Relaxed surfaces of Sc4O (Cmce)

Miller indices refer to the conventional cell with roughly a = 6.5 Å, b = 11.5 Å, c = 5.2 Å. A slab's termination, or an adsorbate's site, needn't be the most stable one. Unless it was free, the lattice is the bulk crystal's, which may come from another functional.

A (041) slab (12 O and 48 Sc atoms, net moment 18.5 μB), relaxed in RPBE:
60
Lattice="12.5405 0 0 -3.4113 12.6285 0 0 0 22.5201" pbc="T T F"
Sc 1.22 3.773 8.544
Sc 2.008 0.54 8.568
Sc 0.204 6.826 8.634
O 7.606 8.822 8.598
Sc -0.478 9.973 8.587
O 9.324 2.53 8.684
Sc 6.649 6.894 8.727
Sc 5.762 9.993 8.749
Sc 8.319 0.591 8.795
Sc 7.52 3.706 8.776
Sc 8.736 10.709 8.929
O 0.133 0.034 8.998
Sc 11.242 1.467 8.988
Sc 10.503 4.485 9.006
Sc 4.427 4.581 8.954
Sc 9.629 7.714 8.964
Sc 2.707 10.897 8.964
Sc 5.146 1.387 9.092
Sc 3.358 7.69 9.059
O 6.334 5.111 9.974
O 4.611 11.401 9.99
Sc 2.988 2.514 11.069
Sc 2.145 5.66 11.104
Sc 8.279 5.651 11.104
Sc 1.26 8.807 11.133
Sc 7.57 8.814 11.076
Sc 0.408 11.95 11.096
Sc 9.289 2.52 11.165
Sc 6.481 11.888 11.162
O 4.921 1.329 11.26
O 3.216 7.644 11.26
Sc 0.554 0.139 11.356
Sc 6.024 3.337 11.424
Sc -0.049 3.4 11.358
Sc -1.139 6.474 11.444
Sc 5.172 6.48 11.387
Sc -1.847 9.636 11.416
Sc 4.287 9.628 11.416
Sc 6.855 0.144 11.451
O 1.821 3.887 12.53
O 0.098 10.177 12.546
Sc 4.697 1.272 13.428
Sc 11.142 1.192 13.532
O 9.71 2.624 13.522
Sc 3.074 7.597 13.461
Sc 8.469 10.803 13.514
Sc 3.725 4.39 13.556
Sc 10.236 4.578 13.592
Sc 9.343 7.573 13.556
Sc 2.005 10.706 13.566
Sc 1.524 2.067 13.726
Sc -1.088 11.581 13.745
O 0.518 0.128 13.836
Sc 0.669 5.294 13.771
Sc -0.217 8.394 13.793
Sc 6.91 5.314 13.933
O -1.174 6.466 13.922
Sc 6.228 8.461 13.886
Sc 7.835 2.118 13.952
Sc 5.212 11.514 13.976

A (041) slab with N added as an adsorbate (1 N, 12 O and 48 Sc atoms, net moment 15.6 μB), relaxed in RPBE with the first 39 atoms held:
61
Lattice="12.5405 0 0 -3.4113 12.6285 0 0 0 22.5201" pbc="T T F"
Sc 2.008 0.54 7.318
Sc 1.22 3.773 7.294
O 7.606 8.822 7.348
Sc -0.478 9.973 7.337
O 9.324 2.53 7.434
Sc 0.204 6.826 7.384
Sc 8.319 0.591 7.545
Sc 7.52 3.706 7.526
Sc 6.649 6.894 7.477
Sc 5.762 9.993 7.499
O 0.133 0.034 7.748
Sc 11.242 1.467 7.738
Sc 4.427 4.581 7.704
Sc 9.629 7.714 7.714
Sc 8.736 10.709 7.679
Sc 2.707 10.897 7.714
Sc 5.146 1.387 7.842
Sc 10.503 4.485 7.756
Sc 3.358 7.69 7.809
O 6.334 5.111 8.724
O 4.611 11.401 8.74
Sc 2.988 2.514 9.819
Sc 7.57 8.814 9.826
Sc 0.408 11.95 9.846
Sc 9.289 2.52 9.915
Sc 2.145 5.66 9.854
Sc 8.279 5.651 9.854
Sc 1.26 8.807 9.883
Sc 6.481 11.888 9.912
O 4.921 1.329 10.01
O 3.216 7.644 10.01
Sc 0.554 0.139 10.106
Sc -0.049 3.4 10.108
Sc 5.172 6.48 10.137
Sc 6.855 0.144 10.201
Sc 6.024 3.337 10.174
Sc -1.139 6.474 10.194
Sc -1.847 9.636 10.166
Sc 4.287 9.628 10.166
O 1.827 3.897 11.289
O 0.103 10.18 11.317
Sc 4.701 1.271 12.184
O 9.714 2.612 12.226
Sc 3.091 7.67 12.217
Sc 8.498 10.808 12.244
Sc 11.172 1.202 12.285
Sc 3.738 4.385 12.31
Sc 10.223 4.577 12.343
Sc 9.344 7.582 12.307
Sc 2.122 10.579 12.313
Sc 1.547 2.063 12.48
Sc 0.658 5.284 12.523
Sc -0.226 8.395 12.534
N 4.124 9.596 12.529
Sc -1.065 11.576 12.501
O 0.527 0.119 12.591
Sc 6.042 8.544 12.596
Sc 7.83 2.158 12.693
Sc 6.915 5.345 12.679
O -1.185 6.46 12.671
Sc 5.125 11.425 12.739

A (001) slab (4 O and 16 Sc atoms, net moment 7.3 μB), relaxed in r2SCAN with the first 10 atoms held:
20
Lattice="6.3997 0 0 3.1999 5.7001 0 0 0 24.3529" pbc="T T F"
O 3.2 0 10.103
Sc 3.2 1.916 11.26
Sc 4.8 4.895 11.429
Sc 8 4.895 11.429
Sc 6.4 1.916 11.598
O 0 0 12.755
Sc 3.2 3.784 13.913
Sc 1.6 0.805 14.082
Sc 4.8 0.805 14.082
Sc 6.4 3.784 14.25
O 3.2 5.636 7.789
Sc 3.2 3.786 8.554
Sc 1.589 0.689 8.716
Sc 4.811 0.689 8.716
Sc 6.4 3.711 9.085
O 3.2 0.016 15.359
Sc 3.2 1.893 16.606
Sc 4.825 4.807 16.707
Sc 7.975 4.807 16.707
Sc 6.4 1.923 16.826

A (111) slab (6 O and 24 Sc atoms, net moment 11.1 μB), relaxed in r2SCAN with the first 10 atoms held:
30
Lattice="6.5368 0 0 3.1327 7.6999 0 0 0 25.2214" pbc="T T F"
Sc 6.641 3.579 11.295
Sc 3.485 3.649 11.461
Sc 6.456 6.928 12.004
Sc 3.3 6.998 12.17
Sc 1.919 1.627 13.383
Sc 5.075 1.789 13.462
O 3.404 3.266 13.655
O 4.97 7.116 13.655
Sc 8.27 4.744 13.848
Sc 4.889 4.905 13.926
Sc 3.262 7.667 7.69
Sc 6.557 7.623 7.803
Sc 6.512 3.337 8.22
Sc 3.333 3.309 8.306
Sc 5.022 5.707 9.619
Sc 8.205 5.82 9.668
O 4.956 3.496 9.757
O 6.547 7.289 9.892
Sc 1.746 1.13 9.993
Sc 4.917 1.252 10.043
Sc 6.612 7.23 15.166
Sc 3.464 7.276 15.296
Sc 3.346 2.874 15.865
Sc 6.684 2.915 16.009
Sc 5.049 5.514 17.245
O 1.805 3.017 17.279
Sc 8.497 5.144 17.266
Sc 5.151 0.549 17.582
O 3.398 6.853 17.58
Sc 1.674 0.952 17.662

A (331) slab (12 O and 48 Sc atoms, net moment 20.4 μB), relaxed in r2SCAN:
60
Lattice="6.5368 0 0 3.1327 16.8658 0 0 0 24.6884" pbc="T T F"
Sc 6.698 2.493 7.542
Sc 3.426 2.519 7.631
Sc 4.972 16.574 7.605
Sc 8.107 16.663 7.691
O 6.55 15.145 7.937
Sc 6.527 10.862 8.485
Sc 3.299 10.972 8.503
Sc 8.125 13.693 8.456
Sc 5.06 13.581 8.55
Sc 6.765 7.635 9.059
Sc 3.367 7.712 9.234
Sc 1.802 4.615 9.262
Sc 4.967 4.697 9.29
O 5.074 6.698 9.33
O 3.421 3.121 9.696
O 4.94 11.7 9.758
Sc 1.89 1.518 10.178
Sc 5.079 1.673 10.156
Sc 6.507 15.657 10.208
Sc 3.329 15.721 10.257
Sc 8.256 9.63 10.945
Sc 4.884 9.864 10.966
Sc 6.635 12.493 11.03
Sc 3.416 12.615 11.143
O 3.463 8.18 11.338
O 4.968 16.603 11.546
Sc 5.086 6.702 11.683
Sc 3.355 3.781 11.835
Sc 1.909 6.563 11.816
Sc 6.753 3.864 11.9
Sc 3.459 0.609 12.788
Sc 0.32 0.693 12.854
Sc 4.899 14.776 12.872
Sc 8.259 14.637 13.006
O 1.84 4.736 13.142
O 3.345 13.159 13.35
Sc 3.392 8.724 13.546
Sc 6.71 8.847 13.658
Sc 8.461 11.476 13.722
Sc 5.088 11.709 13.744
Sc 3.479 5.618 14.432
Sc 5.133 2.801 14.533
Sc 1.785 2.956 14.51
Sc 6.838 5.682 14.48
O 1.869 9.64 14.93
O 0.254 1.352 14.993
O 8.271 14.642 15.358
Sc 8.378 16.643 15.399
Sc 5.007 16.724 15.426
Sc 3.441 13.627 15.454
Sc 6.58 13.704 15.629
Sc 1.748 7.758 16.138
Sc 5.22 7.646 16.232
Sc 3.509 10.367 16.185
Sc 6.818 10.478 16.203
O 6.795 6.194 16.751
Sc 5.238 4.676 16.997
Sc 3.515 1.98 17.146
Sc 6.786 1.954 17.058
Sc 1.836 4.765 17.083

A (332) slab (14 O and 56 Sc atoms, net moment 24.1 μB), relaxed in r2SCAN with the first 30 atoms held:
70
Lattice="6.5368 0 0 -0.2713 19.4391 0 0 0 24.9933" pbc="T T F"
Sc 1.733 2.626 10.496
Sc 4.889 2.8 10.541
O 3.404 1.14 10.599
Sc 1.647 18.918 10.657
Sc 4.803 19.092 10.702
Sc 0.104 5.323 11.27
Sc -0.081 8.746 11.303
Sc 3.485 5.425 11.419
O 1.566 16.805 11.361
Sc 3.3 8.848 11.451
Sc 4.866 14.517 12.019
O 0 13.031 12.122
Sc 1.485 14.692 12.064
Sc 5.051 11.37 12.18
Sc 1.671 11.545 12.225
Sc 3.323 1.198 12.826
Sc 3.237 17.214 12.793
O 4.97 9.257 12.884
Sc 0.081 17.316 12.942
Sc 0.167 1.3 12.974
Sc 1.733 6.97 13.542
O 3.404 5.483 13.645
Sc 4.889 7.144 13.587
Sc 1.919 3.823 13.703
Sc 5.075 3.997 13.748
Sc 0.104 9.666 14.316
Sc -0.081 13.09 14.349
O 1.838 1.709 14.407
Sc 3.485 9.768 14.465
Sc 3.3 13.191 14.497
O 3.137 16.264 7.521
Sc 1.534 17.731 7.585
Sc 1.696 14.502 7.75
Sc 4.667 17.876 7.716
Sc 4.752 14.858 7.785
Sc 0.125 1.078 8.289
Sc 3.424 1.13 8.423
Sc -0.002 4.444 8.4
Sc 3.321 4.529 8.47
O 1.577 12.545 8.519
Sc 1.432 10.485 8.948
O 0.001 8.807 9.019
Sc 4.891 10.193 9.089
Sc 5.075 7.059 9.213
Sc 1.635 7.238 9.155
Sc 3.225 12.897 9.783
Sc 3.06 16.26 9.819
O 4.965 4.928 9.858
Sc 0.047 12.975 9.9
Sc -0.089 16.345 9.913
Sc 4.868 18.872 14.97
Sc 1.485 18.985 15.005
O -0.026 17.374 15.09
Sc 5.03 15.721 15.206
Sc 1.666 15.871 15.252
Sc 3.46 2.105 15.836
O 1.712 6.345 15.751
Sc 0.268 2.045 15.903
Sc 3.497 5.466 15.853
O 4.981 13.607 15.918
Sc 0.05 5.366 16.011
Sc 1.917 8.183 16.517
Sc 1.79 11.336 16.592
Sc 4.873 11.491 16.585
Sc 4.981 8.28 16.702
O 3.418 9.788 16.722
Sc -0.029 17.45 17.189
Sc 0.088 14.045 17.304
Sc 3.251 17.549 17.276
Sc 3.419 14.14 17.376

A (021) slab (6 O and 24 Sc atoms, net moment 11.6 μB), relaxed in r2SCAN with the first 10 atoms held:
30
Lattice="6.3997 0 0 3.1999 7.787 0 0 0 25.4888" pbc="T T F"
Sc 1.6 3.858 11.333
Sc 4.8 3.858 11.333
O 6.4 2.365 11.756
Sc 1.6 0.872 12.178
Sc 4.8 0.872 12.178
Sc 6.4 6.154 13.24
Sc 3.2 5.924 13.486
O 3.2 0.558 13.697
Sc 6.4 2.979 13.908
Sc 3.2 2.749 14.155
Sc 4.875 7.401 7.695
Sc 7.925 7.401 7.695
O 6.4 5.84 7.782
Sc 4.823 4.444 8.334
Sc 7.976 4.444 8.334
Sc 3.2 1.916 9.438
Sc 6.4 1.776 9.605
O 3.2 4.124 9.768
Sc 6.4 6.553 10.08
Sc 3.2 6.367 10.191
Sc 1.613 0.26 15.238
Sc 4.786 0.26 15.238
O 3.2 6.538 15.616
Sc 4.779 5.01 16.034
Sc 8.02 5.01 16.034
Sc 6.4 2.62 17.204
Sc 3.2 2.213 17.312
O 6.4 4.709 17.346
Sc 3.2 7.184 17.662
Sc 6.4 6.679 17.944

A (120) slab (10 O and 40 Sc atoms, net moment 17.5 μB), relaxed in r2SCAN:
50
Lattice="5.3053 0 0 0 17.1402 0 0 0 25.5413" pbc="T T F"
Sc 3.993 4.423 7.738
Sc 3.901 12.79 7.863
Sc 1.247 6.247 8.224
Sc 1.399 14.78 8.268
O 3.397 2.727 8.585
Sc 3.848 0.766 8.751
Sc 4.035 9.426 8.76
Sc 1.433 3.124 9.091
Sc 1.242 11.616 9.196
O 5.268 4.788 9.389
O 2.624 13.378 9.463
Sc 3.878 6.506 10.053
Sc 4.037 15.01 10.082
Sc 1.422 8.453 10.385
Sc 1.153 17.006 10.374
Sc 4.032 3.414 10.734
Sc 3.811 11.951 10.831
Sc 1.217 5.416 11.24
Sc 1.375 13.999 11.275
O 2.599 7.144 11.764
O 5.28 15.694 11.787
Sc 3.888 0.302 12.102
Sc 3.981 8.892 12.103
Sc 1.417 2.319 12.374
Sc 1.148 10.897 12.444
Sc 3.801 5.829 13.097
Sc 4.069 14.407 13.167
Sc 1.328 7.834 13.439
Sc 1.235 16.424 13.44
O 2.627 1.032 13.755
O 5.252 9.582 13.778
Sc 4.027 2.727 14.266
Sc 3.87 11.31 14.302
Sc 1.159 4.776 14.711
Sc 1.379 13.312 14.807
Sc 4.075 8.273 15.157
Sc 3.805 16.86 15.168
Sc 1.384 1.716 15.459
Sc 1.226 10.221 15.489
O 5.277 3.349 16.079
O 2.615 11.939 16.153
Sc 3.894 5.11 16.345
Sc 4.086 13.603 16.45
Sc 1.383 7.301 16.781
Sc 1.196 15.96 16.791
O 0.744 13.999 16.957
Sc 4.052 1.946 17.273
Sc 3.9 10.479 17.317
Sc 1.249 3.936 17.678
Sc 1.34 12.304 17.804

A (001) slab (8 O and 32 Sc atoms, net moment 14.6 μB), relaxed in r2SCAN:
40
Lattice="6.5368 0 0 0.2713 11.161 0 0 0 25.5105" pbc="T T F"
O 6.755 11.139 7.767
Sc 5.138 10.248 8.531
Sc 6.368 1.729 8.711
Sc 1.726 4.609 8.667
Sc 1.653 10.114 8.691
Sc 4.863 4.558 8.79
Sc 3.299 7.352 8.783
Sc 6.672 7.366 9.009
Sc 3.251 1.868 9.059
O 4.96 2.786 10.132
O 1.819 8.354 10.111
Sc 0.115 3.72 11.204
Sc 3.515 9.333 11.168
Sc 5.051 1.003 11.427
Sc 3.499 3.801 11.442
Sc 1.927 6.597 11.442
Sc 0.352 9.365 11.411
Sc 1.667 0.942 11.595
Sc 5.088 6.522 11.612
O 6.806 11.147 12.747
O 3.406 5.594 12.764
Sc 1.738 4.638 13.916
Sc 5.124 10.22 13.899
Sc 6.442 1.78 14.069
Sc 4.89 4.577 14.083
Sc 3.324 7.377 14.099
Sc 1.748 10.144 14.069
Sc 3.29 1.861 14.306
Sc 6.697 7.409 14.342
O 4.981 2.795 15.378
O 1.857 8.387 15.399
Sc 0.153 3.712 16.452
Sc 3.54 9.376 16.501
Sc 5.078 1.023 16.721
Sc 0.376 9.39 16.728
Sc 1.678 0.971 16.844
Sc 3.573 3.852 16.799
Sc 2.022 6.627 16.82
Sc 5.075 6.494 16.979
O 3.458 5.603 17.744

A (332) slab (14 O and 56 Sc atoms, net moment 23.9 μB), relaxed in r2SCAN with the first 25 atoms held:
70
Lattice="6.5368 0 0 -0.2713 19.4391 0 0 0 25.6771" pbc="T T F"
Sc 4.866 10.174 11.212
O 0 8.687 11.316
Sc 1.485 10.348 11.258
Sc 5.051 7.027 11.374
Sc 1.671 7.201 11.419
Sc 3.237 12.871 11.987
Sc 3.052 16.294 12.019
O 4.97 4.913 12.077
Sc 0.081 12.972 12.135
Sc -0.104 16.396 12.168
Sc 1.733 2.626 12.735
O 3.404 1.14 12.839
Sc 4.889 2.8 12.781
Sc 1.647 18.918 12.897
Sc 4.803 19.092 12.942
Sc 0.104 5.323 13.51
Sc -0.081 8.746 13.542
O 1.566 16.805 13.6
Sc 3.485 5.425 13.658
Sc 3.3 8.848 13.691
Sc 4.866 14.517 14.258
Sc 1.485 14.692 14.304
Sc 5.051 11.37 14.42
O 0 13.031 14.362
Sc 1.671 11.545 14.465
Sc 6.464 0.125 7.624
Sc 3.305 0.306 7.71
O 0.01 4.469 8.241
Sc 4.949 5.942 8.316
Sc 5.063 2.787 8.399
Sc 1.62 2.909 8.373
Sc 1.533 6.018 8.413
Sc 3.254 8.648 9.008
O 4.957 0.65 9.069
Sc 0.02 8.699 9.142
Sc 3.133 11.988 9.125
Sc -0.083 12.068 9.185
Sc 1.487 17.754 9.662
Sc 4.548 17.91 9.704
O 3.147 16.246 9.8
Sc 1.677 14.587 9.932
Sc 4.769 14.732 9.894
Sc 0.104 1.007 10.451
Sc 6.473 4.383 10.522
Sc 3.457 1.107 10.595
Sc 3.329 4.457 10.608
O 1.558 12.465 10.584
Sc 3.345 1.18 15.073
O 4.998 9.251 15.115
Sc 3.2 17.307 15.063
Sc 0.061 17.363 15.142
Sc 0.156 1.32 15.234
Sc 1.776 6.98 15.787
Sc 4.846 7.13 15.758
O 3.399 5.489 15.881
Sc 1.978 3.815 15.963
Sc 5.057 3.999 16.018
Sc 0.088 9.687 16.506
O 4.847 13.918 16.469
O 1.865 1.672 16.607
Sc 3.393 9.711 16.557
Sc 0.063 13.002 16.557
Sc 3.181 12.962 16.728
Sc 5.038 15.748 17.232
Sc 4.925 18.869 17.311
Sc 1.473 18.988 17.277
Sc 1.559 15.847 17.384
O -0.011 17.332 17.447
Sc 3.517 2.008 17.978
Sc 0.353 2.199 18.066
